Relaxed structures from a DFT study of one Nb atom on free-standing monolayer 1H-MoS2 with a vacancy of one Mo and three of its S neighbours (cut from the upper face)

They can include metastable forms and reference structures, such as a clean host or a free molecule. Learned potentials proposed many of the starting structures, and made any amorphous part.

A slab (Mo26NbS51, net moment 3 μB), relaxed in r2SCAN+rVV10:
78
Lattice="14.2758 8.2421 0 -14.2758 8.2421 0 0 0 17" pbc="T T F"
S 1.62 4.598 6.844
S -11.154 9.946 6.816
S 11.042 10.104 6.828
S -1.638 4.603 6.858
S 4.768 4.565 6.897
S -3.194 7.32 6.941
S -0.006 7.331 6.907
S 3.18 7.341 6.909
S 6.341 7.344 6.907
S 9.527 7.351 6.866
S -7.92 10.033 6.95
S -4.77 10.043 6.941
S -1.596 10.061 6.936
S 1.586 10.087 6.934
S 4.746 10.106 6.944
S 7.906 10.094 6.942
S -6.332 12.812 6.907
S -3.149 12.774 6.894
S 0.005 12.829 6.877
S -0.016 1.854 6.961
S -7.957 4.595 6.995
S -4.793 4.579 6.959
S -9.519 7.322 7.02
S -6.357 7.308 6.982
S 3.14 12.899 6.958
Nb -13.071 8.088 7.172
S -1.219 15.651 7.523
Mo -1.654 2.771 8.356
Mo 1.605 2.801 8.359
Mo 0 5.462 8.424
Mo 3.173 5.491 8.449
Mo 6.352 5.502 8.448
Mo 11.113 8.291 8.352
Mo -4.724 13.747 8.44
Mo -6.35 5.486 8.542
Mo -3.172 5.485 8.491
Mo -4.761 8.227 8.518
Mo -1.592 8.225 8.48
Mo 1.587 8.236 8.469
Mo 4.757 8.25 8.477
Mo 7.935 8.24 8.467
Mo -9.53 10.977 8.453
Mo -6.344 10.989 8.485
Mo -3.193 10.965 8.496
Mo -0.01 10.987 8.488
Mo 3.155 11.013 8.5
Mo 6.332 10.987 8.517
Mo 9.516 10.975 8.487
Mo -1.593 13.624 8.46
Mo 1.485 13.742 8.479
Mo -9.544 5.512 8.557
Mo -7.913 8.234 8.557
Mo -10.986 8.313 8.624
S -13.061 7.608 9.546
S -3.052 1.762 9.981
S 3.111 1.936 10.05
S -1.549 4.51 9.991
S 1.555 4.543 9.984
S 4.769 4.575 9.996
S 7.951 4.61 10.004
S 0.005 7.284 10.006
S 3.17 7.31 10.021
S 6.354 7.322 10.021
S 9.606 7.347 9.97
S 7.939 10.048 10.046
S -7.949 10.11 10.049
S -1.59 10.053 10.04
S 1.576 10.063 10.034
S -3.189 12.824 10.035
S -4.738 4.549 10.063
S -6.321 7.317 10.102
S -3.155 7.306 10.056
S -4.772 10.072 10.06
S 4.733 10.072 10.055
S -0.048 12.841 10.07
S 6.33 12.802 10.091
S 3.084 12.864 10.059
S -9.48 7.296 10.184

A slab (Mo26NbS51, net moment 3 μB), relaxed in r2SCAN+rVV10:
78
Lattice="14.2758 8.2421 0 -14.2758 8.2421 0 0 0 17" pbc="T T F"
Nb -1.427 0.823 6.393
S -3.312 1.912 7.208
S -1.6 4.676 7.303
S 9.426 7.289 7.304
S 1.673 4.62 7.384
S 0.02 7.359 7.436
S -11.018 10.048 7.411
S -3.165 12.725 7.385
S -6.363 12.787 7.436
S 0.065 12.76 7.412
S 0.17 1.826 7.531
S -7.975 4.604 7.511
S -4.804 4.621 7.45
S 4.782 4.583 7.465
S -9.574 7.335 7.495
S -6.366 7.324 7.489
S -3.189 7.341 7.459
S 3.199 7.345 7.47
S 6.324 7.333 7.459
S -4.762 10.041 7.47
S -7.909 10.057 7.475
S -1.578 10.051 7.465
S 1.611 10.062 7.476
S 4.75 10.093 7.489
S 7.872 10.092 7.45
S 3.137 12.866 7.495
S -1.496 15.424 7.533
Mo -1.572 2.829 8.738
Mo 11.04 8.189 8.739
Mo 1.69 2.805 8.907
Mo 0.017 5.481 8.925
Mo -1.584 13.617 8.908
Mo -4.739 13.729 8.925
Mo -4.775 2.757 8.954
Mo -6.359 5.502 9.046
Mo -3.158 5.486 8.977
Mo 3.192 5.51 9.014
Mo 6.359 5.498 9.011
Mo -7.942 8.244 9.041
Mo -4.765 8.228 9.039
Mo -1.582 8.227 9.011
Mo 1.602 8.236 9.024
Mo 7.946 8.233 8.977
Mo -11.143 8.302 9.031
Mo 4.767 8.254 9.039
Mo -9.489 10.991 9.016
Mo -6.331 10.979 9.024
Mo -3.175 10.965 9.014
Mo 0.013 10.964 9.016
Mo 3.166 10.998 9.041
Mo 6.331 10.998 9.046
Mo 1.514 13.741 9.032
Mo -9.571 5.526 9.058
S -13.194 7.617 9.788
S -2.988 1.726 10.293
S -1.516 4.474 10.459
S 1.553 4.548 10.527
S 0.005 7.274 10.538
S 9.643 7.318 10.459
S -6.297 12.842 10.538
S -3.163 12.864 10.528
S 3.114 1.861 10.564
S -4.725 4.544 10.551
S -7.958 4.594 10.604
S 4.779 4.583 10.574
S -6.355 7.324 10.607
S -3.156 7.285 10.568
S 3.182 7.32 10.59
S 6.388 7.332 10.568
S -9.6 7.39 10.591
S -7.921 10.081 10.589
S -4.749 10.069 10.59
S -1.579 10.053 10.574
S 1.585 10.06 10.589
S 4.755 10.084 10.607
S 7.978 10.062 10.552
S -0.055 12.856 10.564
S 3.076 12.861 10.591

A slab (Mo26NbS51, net moment 3 μB), relaxed in r2SCAN+rVV10:
78
Lattice="14.2758 8.2421 0 -14.2758 8.2421 0 0 0 17" pbc="T T F"
S 0.066 1.807 6.834
S -1.532 15.524 6.834
S -3.183 1.837 6.891
S -1.602 4.58 6.913
S 1.618 4.56 6.944
S 9.508 7.339 6.913
S -3.14 12.803 6.945
S -4.783 4.569 7.02
S 4.759 4.573 6.999
S -6.372 7.316 7.038
S -3.188 7.321 7.002
S 0.004 7.334 6.983
S 3.181 7.334 7.008
S 6.342 7.342 7.002
S -11.122 10.028 6.999
S -7.94 10.062 7.017
S -4.761 10.062 7.008
S -1.58 10.076 6.999
S 1.592 10.088 7.017
S 4.754 10.102 7.038
S 7.928 10.1 7.02
S -6.35 12.813 6.983
S 0.031 12.859 6.999
S -7.971 4.602 7.065
S -9.603 7.332 7.06
S 3.125 12.892 7.06
Nb -0.091 0.053 8.409
Mo -1.528 2.697 8.382
Mo 11.176 8.216 8.382
Mo -4.716 2.722 8.549
Mo 1.545 2.733 8.475
Mo -3.163 5.468 8.539
Mo 0.002 5.455 8.492
Mo 3.17 5.483 8.547
Mo 6.351 5.5 8.547
Mo -1.588 8.234 8.547
Mo 7.958 8.247 8.539
Mo -3.164 10.997 8.547
Mo -4.724 13.755 8.493
Mo -1.594 13.779 8.475
Mo 4.744 2.747 8.559
Mo -9.573 5.527 8.627
Mo -6.352 5.491 8.599
Mo -7.961 8.246 8.589
Mo -4.763 8.236 8.573
Mo 1.585 8.24 8.557
Mo 4.762 8.249 8.573
Mo -11.176 8.259 8.61
Mo -6.343 10.992 8.557
Mo -0.007 11.002 8.559
Mo 3.154 11.013 8.589
Mo 6.345 10.997 8.599
Mo 1.536 13.791 8.61
S -2.938 1.696 10.009
S -1.537 4.456 10.023
S 9.648 7.345 10.023
S 3.083 1.856 10.098
S -4.72 4.545 10.119
S 1.536 4.517 10.063
S 4.761 4.582 10.107
S 7.969 4.607 10.081
S -6.352 7.333 10.142
S -3.159 7.297 10.108
S -0.005 7.279 10.081
S 3.165 7.312 10.114
S 6.377 7.329 10.108
S -12.88 7.436 10.074
S -7.941 10.091 10.123
S -4.75 10.087 10.114
S -1.588 10.07 10.107
S 1.565 10.074 10.123
S 4.749 10.076 10.142
S 7.98 10.057 10.119
S -3.144 12.895 10.063
S -0.066 12.886 10.098
S -7.947 4.588 10.159
S -9.583 7.382 10.166
S 3.091 12.85 10.166

A slab (Mo26NbS51, net moment 3 μB), relaxed in r2SCAN+rVV10:
78
Lattice="14.2758 8.2421 0 -14.2758 8.2421 0 0 0 17" pbc="T T F"
S -0.003 1.822 6.823
S 12.696 7.334 6.823
S -3.185 1.839 6.936
S -12.709 7.338 6.934
S 3.177 1.839 6.967
S -1.605 4.59 6.964
S 1.601 4.574 6.978
S 7.912 4.567 7.045
S -9.505 7.346 6.995
S 0.001 7.348 7.045
S 9.498 7.337 6.964
S -3.161 12.81 6.978
S -0.004 12.813 6.967
S 3.161 12.8 6.995
S -7.924 4.575 7.059
S -4.762 4.568 7.06
S 4.754 4.565 7.064
S -6.341 7.327 7.074
S -3.175 7.335 7.064
S 3.17 7.328 7.068
S 6.336 7.323 7.064
S -7.945 10.077 7.071
S -4.762 10.074 7.068
S -1.576 10.084 7.064
S 1.577 10.084 7.071
S 4.76 10.07 7.074
S 7.938 10.082 7.06
Nb -0.077 0.044 8.404
Mo -1.526 2.705 8.433
Mo 11.17 8.211 8.433
Mo 1.511 2.698 8.458
Mo -0.003 5.46 8.542
Mo 9.545 5.515 8.542
Mo -11.142 8.235 8.487
Mo -1.581 13.826 8.458
Mo 1.573 13.773 8.487
Mo -4.713 2.721 8.593
Mo 4.716 2.731 8.61
Mo -9.553 5.515 8.565
Mo -6.342 5.489 8.621
Mo -3.161 5.475 8.591
Mo 3.156 5.471 8.599
Mo 6.342 5.488 8.616
Mo -7.948 8.24 8.615
Mo -4.755 8.245 8.629
Mo -1.582 8.247 8.616
Mo 1.581 8.246 8.621
Mo 4.757 8.237 8.629
Mo 7.953 8.242 8.591
Mo -6.351 10.992 8.621
Mo -3.16 11.015 8.599
Mo -0.007 11.034 8.61
Mo 3.166 11.005 8.615
Mo 6.351 10.989 8.621
S -2.938 1.696 10.05
S 2.97 1.731 10.076
S -1.534 4.462 10.075
S 1.52 4.466 10.088
S 7.97 4.605 10.144
S -9.618 7.341 10.109
S -0.003 7.279 10.144
S 9.644 7.339 10.075
S -3.108 12.934 10.088
S 3.109 12.901 10.109
S -0.014 13.047 10.075
S -4.727 4.546 10.16
S -7.965 4.598 10.155
S 4.734 4.56 10.166
S -6.355 7.324 10.177
S -3.158 7.303 10.168
S 3.158 7.302 10.172
S 6.372 7.325 10.168
S -7.962 10.072 10.17
S -4.745 10.098 10.172
S -1.582 10.105 10.165
S 1.572 10.101 10.17
S 4.755 10.083 10.177
S 7.975 10.062 10.16

A slab (Mo26NbS51, net moment 3 μB), relaxed in r2SCAN+rVV10:
78
Lattice="14.2758 8.2421 0 -14.2758 8.2421 0 0 0 17" pbc="T T F"
S -1.583 4.669 6.827
S 9.441 7.279 6.827
S -3.201 1.848 6.851
S 1.621 4.559 6.938
S -3.137 12.801 6.938
S 0.056 1.733 6.982
S -4.787 4.55 7.002
S 4.753 4.566 6.98
S -6.363 7.303 7.025
S -3.19 7.344 6.969
S 3.181 7.335 6.985
S 6.321 7.333 6.969
S 0.016 7.359 6.957
S -11.107 10.015 6.985
S -7.939 10.048 7.004
S -4.761 10.062 6.985
S -1.578 10.085 6.98
S 1.604 10.093 7.004
S 4.769 10.101 7.025
S 7.942 10.113 7.002
S -6.365 12.79 6.957
S 0.049 12.854 6.985
S -1.472 15.569 6.982
S -7.962 4.597 7.067
S -9.577 7.321 7.054
S 3.146 12.875 7.054
Mo -1.558 2.821 8.331
Mo 11.054 8.18 8.331
Mo -4.685 2.704 8.527
Mo 4.75 2.745 8.547
Mo 1.593 2.751 8.489
Mo -3.163 5.486 8.493
Mo 0.004 5.487 8.465
Mo 3.169 5.491 8.531
Mo 6.344 5.493 8.52
Mo -1.585 8.243 8.52
Mo 1.593 8.246 8.539
Mo 7.944 8.238 8.493
Mo -6.345 10.981 8.539
Mo -3.171 10.994 8.531
Mo -0.003 10.998 8.548
Mo -4.75 13.737 8.465
Mo -1.586 13.729 8.489
Mo -9.56 5.519 8.626
Mo -6.34 5.481 8.595
Mo -7.942 8.233 8.58
Mo -4.76 8.239 8.552
Mo 4.761 8.245 8.552
Mo -11.104 8.285 8.624
Mo 3.175 11.003 8.58
Mo 6.359 10.992 8.595
Mo 1.549 13.716 8.624
Nb -0.609 0.352 8.84
S -12.949 7.476 9.779
S -2.599 1.5 10.042
S -1.55 4.516 9.991
S 9.59 7.326 9.991
S 3.111 1.884 10.12
S -4.688 4.526 10.092
S 1.534 4.549 10.055
S 4.763 4.587 10.089
S 7.954 4.595 10.059
S -6.331 7.327 10.133
S -3.156 7.301 10.077
S -0.003 7.298 10.059
S 3.168 7.315 10.099
S 6.375 7.325 10.077
S 8.012 10.039 10.092
S -7.932 10.089 10.109
S -4.751 10.083 10.099
S -1.591 10.066 10.09
S 1.573 10.067 10.109
S 4.765 10.062 10.133
S -0.077 12.848 10.12
S -3.172 12.881 10.055
S -7.933 4.58 10.16
S -9.547 7.384 10.173
S 3.107 12.818 10.173

A slab (Mo26NbS51, net moment 3 μB), relaxed in r2SCAN+rVV10:
78
Lattice="14.2758 8.2421 0 -14.2758 8.2421 0 0 0 17" pbc="T T F"
S -3.238 1.881 6.826
S -3.18 12.795 6.843
S 0.078 12.94 6.817
S 3.16 1.835 6.876
S -4.797 4.603 6.94
S -1.611 4.571 6.864
S 1.631 4.594 6.893
S 4.757 4.606 6.934
S 7.916 4.594 6.906
S -6.387 7.333 6.942
S -3.198 7.333 6.905
S 0.006 7.332 6.905
S 3.185 7.363 6.939
S 6.331 7.361 6.939
S 9.463 7.371 6.857
S -7.951 10.08 6.932
S -4.775 10.072 6.908
S -1.577 10.085 6.896
S 1.619 10.096 6.949
S -7.966 4.606 6.994
S -9.609 7.327 6.957
S 12.654 7.34 6.96
S 4.761 10.106 6.981
S 7.906 10.115 6.957
S 3.167 12.837 7.019
Nb 0.728 15.528 7.172
S 0.104 1.484 7.523
Mo -1.631 2.727 8.35
Mo 0 5.471 8.438
Mo 9.538 5.523 8.423
Mo -1.598 8.244 8.447
Mo 11.041 8.301 8.355
Mo -3.177 11.003 8.448
Mo -1.631 13.705 8.359
Mo -4.755 2.768 8.485
Mo 1.672 2.822 8.458
Mo 4.748 2.769 8.486
Mo -6.357 5.519 8.516
Mo -3.176 5.505 8.465
Mo 3.176 5.537 8.494
Mo 6.349 5.52 8.478
Mo -11.167 8.34 8.478
Mo -7.968 8.258 8.498
Mo -4.774 8.252 8.475
Mo 1.579 8.253 8.483
Mo 4.763 8.263 8.516
Mo 7.931 8.259 8.489
Mo -6.347 11.004 8.468
Mo -0.003 11.019 8.452
Mo 6.342 11.01 8.54
Mo -9.554 5.521 8.556
Mo 3.181 10.99 8.556
Mo 1.576 13.611 8.625
S 1.149 15.761 9.546
S -3.059 1.775 9.98
S -1.568 4.504 9.968
S -4.74 4.597 10.044
S 1.567 4.604 10.033
S 4.767 4.605 10.038
S 7.962 4.608 10.004
S -3.172 7.333 10.019
S -0.025 7.305 10.002
S 9.588 7.341 9.99
S -7.935 10.1 10.033
S -4.754 10.095 10.02
S -1.586 10.079 9.995
S 1.538 10.082 10.048
S -3.165 12.878 9.983
S 3.124 1.876 10.069
S -7.93 4.613 10.089
S 6.363 7.334 10.055
S -9.606 7.394 10.058
S -6.364 7.362 10.054
S 3.159 7.351 10.058
S 4.771 10.07 10.101
S 7.96 10.083 10.061
S -0.129 12.834 10.05
S 3.21 12.816 10.183
